Relaxed point defects in CeZrNi2 (Pmmn)

Each is one defect in a periodic cell, named by the atoms that it adds and removes. Nearby atoms may have rearranged, and its site needn't be the most stable one. Unless it was free, the lattice is the bulk crystal's, which may come from another functional.

One interstitial He atom (Ce4HeNi8Zr4, net moment 2.8 μB), relaxed in r2SCAN with the lattice free:
17
Lattice="-3.3966 -4.122 0 -3.3966 4.122 0 10.1898 0 -10.7764" pbc="T T T"
Ce 6.027 -1.031 -9.342
Ce 5.861 3.092 -9.342
Ni 4.246 -3.067 -8.649
Ni 4.246 1.006 -8.649
Ni 0.849 -1.031 -6.983
Ni 4.246 -1.031 -7.022
Zr 2.547 -3.092 -6.46
Zr 2.547 1.031 -6.46
Zr 0.849 3.092 -4.354
Zr 0.849 -1.031 -4.318
Ni -0.849 1.031 -3.811
Ni 2.547 1.031 -3.811
Ni -0.913 -1.031 -2.235
Ni -0.786 3.092 -2.235
Ce -2.547 -3.085 -1.412
Ce -2.547 1.024 -1.412
He -2.547 3.092 -0.122
